Relaxed crystal structures

Cu2MgSiTe4 (I-42m), relaxed in PBEsol:
{"group": "I-42m", "cell": {"a": 6.104, "c": 11.679}, "sites": [["Cu", "4d", 0, 0.5, 0.25], ["Mg", "2a", 0, 0, 0], ["Si", "2b", 0, 0, 0.5], ["Te", "8i", 0.2319, 0.2319, 0.365]]}
